Relaxed structures: P-6m2 WC(10-11) on P63/mmc Ti2AlC(0001)

6 cells of WC(10-11) on 8 of Ti2AlC(0001), with [1-543] along [5-4-10]; the film is strained by +0.4% and −2.6% in the plane and +0.7% along its normal. The learned potential PET-MAD placed the film on the substrate, for up to three pairs of terminations. DFT then relaxed up to 6 Å on each side of the interface, with the rest of the substrate held and the rest of the film rigid, and the same atoms of each slab alone.

The strained slab of P-6m2 WC(10-11) alone (42 C and 42 W atoms), relaxed in r2SCAN+rVV10:
84
Lattice="-1.526 7.9293 0 -7.63 -2.6431 0 0 0 25.6" pbc="T T F"
W -7.536 -1.287 7.018
W -3.721 0.034 7.018
W -5.501 2.237 7.018
W -1.686 3.558 7.018
W -7.282 4.439 7.018
W -3.467 5.761 7.018
C -5.39 -1.35 7.245
C -1.575 -0.029 7.245
C -7.17 0.852 7.245
C -3.355 2.174 7.245
C -5.136 4.377 7.245
C -1.321 5.698 7.245
W -5.925 0.048 8.836
W -2.11 1.369 8.836
W -7.705 2.25 8.836
W -3.89 3.572 8.836
W -5.671 5.774 8.836
W -1.856 7.096 8.836
C -7.587 -1.333 9.112
C -3.772 -0.012 9.112
C -5.552 2.191 9.112
C -1.737 3.513 9.112
C -7.332 4.394 9.112
C -3.517 5.715 9.112
W -6.322 -2.123 10.726
W -2.507 -0.801 10.726
W -8.103 0.08 10.726
W -4.288 1.401 10.726
W -6.068 3.604 10.726
W -2.253 4.925 10.726
C -5.962 0.011 11.033
C -2.147 1.333 11.033
C -7.743 2.214 11.033
C -3.928 3.535 11.033
C -5.708 5.738 11.033
C -1.893 7.059 11.033
W -4.692 -0.776 12.618
W -0.877 0.546 12.618
W -6.473 1.427 12.618
W -2.658 2.748 12.618
W -8.253 3.629 12.618
W -4.438 4.951 12.618
C -6.363 -2.163 12.927
C -2.548 -0.841 12.927
C -8.144 0.04 12.927
C -4.329 1.361 12.927
C -6.109 3.564 12.927
C -2.294 4.885 12.927
W -6.867 -0.74 14.52
W -3.052 0.582 14.52
W -4.832 2.784 14.52
W -1.018 4.106 14.52
W -6.613 4.987 14.52
W -2.798 6.308 14.52
C -4.727 -0.81 14.82
C -0.912 0.512 14.82
C -6.508 1.393 14.82
C -2.693 2.714 14.82
C -8.288 3.595 14.82
C -4.473 4.917 14.82
W -5.23 0.617 16.437
W -1.415 1.938 16.437
W -7.011 2.819 16.437
W -3.196 4.141 16.437
W -8.791 5.022 16.437
W -4.976 6.343 16.437
C -6.896 -0.768 16.729
C -3.081 0.553 16.729
C -4.862 2.756 16.729
C -1.046 4.078 16.729
C -6.642 4.959 16.729
C -2.827 6.28 16.729
W -5.609 -1.534 18.292
W -1.794 -0.212 18.292
W -7.39 0.669 18.292
W -3.575 1.99 18.292
W -5.355 4.193 18.292
W -1.54 5.515 18.292
C -5.283 0.575 18.578
C -1.468 1.897 18.578
C -7.063 2.778 18.578
C -3.248 4.099 18.578
C -8.844 4.98 18.578
C -5.029 6.302 18.578

The interface (16 Al, 58 C, 32 Ti and 42 W atoms), relaxed in r2SCAN+rVV10:
148
Lattice="-1.526 7.9293 0 -7.63 -2.6431 0 0 0 38.4" pbc="T T F"
Ti -7.629 -0.884 6.713
Ti -4.577 -0.884 6.713
Ti -6.103 1.76 6.713
Ti -3.051 1.76 6.713
Ti -7.629 4.403 6.713
Ti -4.577 4.403 6.713
Ti -1.525 4.403 6.713
Ti -3.051 7.046 6.713
C -6.102 -0.003 7.864
C -3.05 -0.003 7.864
C -7.628 2.64 7.864
C -4.576 2.64 7.864
C -1.524 2.64 7.864
C -9.154 5.283 7.864
C -6.102 5.283 7.864
C -3.05 5.283 7.864
Ti -6.101 -1.765 9.012
Ti -7.627 0.878 9.012
Ti -4.575 0.878 9.012
Ti -1.523 0.878 9.012
Ti -6.101 3.522 9.012
Ti -3.049 3.522 9.012
Ti -4.575 6.165 9.012
Ti -1.523 6.165 9.012
Al -7.63 -0.881 11.271
Al -4.578 -0.881 11.271
Al -6.104 1.762 11.271
Al -3.052 1.762 11.271
Al -7.63 4.405 11.271
Al -4.578 4.405 11.271
Al -1.526 4.405 11.271
Al -3.052 7.048 11.271
Ti -6.106 -1.756 13.532
Ti -4.578 0.888 13.543
Ti -1.521 0.897 13.537
Ti -4.571 6.152 13.533
Ti -7.631 0.899 13.576
Ti -6.122 3.495 13.567
Ti -3.048 3.522 13.563
Ti -1.526 6.143 13.561
C -7.631 -2.633 14.668
C -6.097 0.018 14.688
C -3.045 0.006 14.659
C -4.583 2.617 14.71
C -1.525 2.659 14.713
C -6.113 5.281 14.668
C -3.048 5.271 14.721
C -7.638 2.619 14.771
Ti -7.606 -0.858 15.838
Ti -4.563 -0.872 15.806
Ti -7.659 4.414 15.827
Ti -4.609 4.375 15.808
Ti -3.066 7.06 15.81
Ti -6.07 1.737 15.937
Ti -3.033 1.75 15.859
Ti -1.545 4.39 15.94
Al -6.048 -1.75 17.89
Al -1.48 0.954 17.934
Al -4.564 6.083 17.889
Al -4.362 0.578 18.186
Al -3.546 3.391 18.226
Al -6.406 3.762 18.233
Al -1.637 6.551 18.161
Al -7.422 0.673 18.336
W -7.454 -1.471 20.132
W -5.441 2.025 20.144
W -6.138 6.062 20.129
W -2.642 1.596 20.173
W -8.191 2.473 20.159
W -3.331 5.577 20.15
C -0.912 3.003 20.332
C -3.723 3.445 20.333
C -6.518 3.895 20.335
C -1.681 6.963 20.34
C -2.966 -0.512 20.398
C -5.778 -0.083 20.37
W -5.045 4.136 21.937
W -7.838 4.578 21.939
W -1.485 -0.276 21.958
W -4.29 0.166 21.98
W -7.083 0.599 21.974
W -2.244 3.685 21.953
C -7.448 -1.536 22.28
C -2.616 1.551 22.3
C -5.415 1.997 22.283
C -8.213 2.432 22.278
C -3.381 5.512 22.274
C -6.178 5.955 22.274
W -5.971 -1.271 23.873
W -1.137 1.813 23.877
W -3.934 2.258 23.875
W -6.729 2.7 23.869
W -1.898 5.779 23.87
W -4.697 6.217 23.873
C -1.502 -0.334 24.166
C -4.3 0.108 24.169
C -7.099 0.55 24.168
C -2.267 3.635 24.165
C -5.065 4.077 24.163
C -7.862 4.515 24.164
W -2.819 0.375 25.758
W -5.617 0.816 25.758
W -0.785 3.899 25.758
W -3.582 4.34 25.758
W -6.38 4.78 25.758
W -1.548 7.864 25.758
C -5.983 -1.325 26.067
C -1.151 1.758 26.067
C -3.948 2.199 26.067
C -6.746 2.64 26.067
C -1.913 5.723 26.067
C -4.711 6.164 26.067
W -4.498 -1.05 27.66
W -7.296 -0.609 27.66
W -2.464 2.474 27.66
W -5.261 2.915 27.66
W -8.059 3.356 27.66
W -3.227 6.439 27.66
C -2.831 0.328 27.96
C -5.629 0.769 27.96
C -0.797 3.852 27.96
C -3.594 4.293 27.96
C -6.392 4.733 27.96
C -1.56 7.817 27.96
W -1.344 0.605 29.577
W -4.142 1.046 29.577
W -6.94 1.486 29.577
W -2.107 4.57 29.577
W -4.905 5.011 29.577
W -7.703 5.451 29.577
C -4.508 -1.089 29.869
C -7.306 -0.649 29.869
C -2.474 2.435 29.869
C -5.271 2.876 29.869
C -8.069 3.316 29.869
C -3.237 6.4 29.869
W -3.017 -0.798 31.432
W -5.815 -0.357 31.432
W -0.982 2.726 31.432
W -3.78 3.167 31.432
W -6.578 3.607 31.432
W -1.745 6.691 31.432
C -1.354 0.539 31.718
C -4.152 0.98 31.718
C -6.949 1.42 31.718
C -2.117 4.504 31.718
C -4.915 4.944 31.718
C -7.712 5.385 31.718
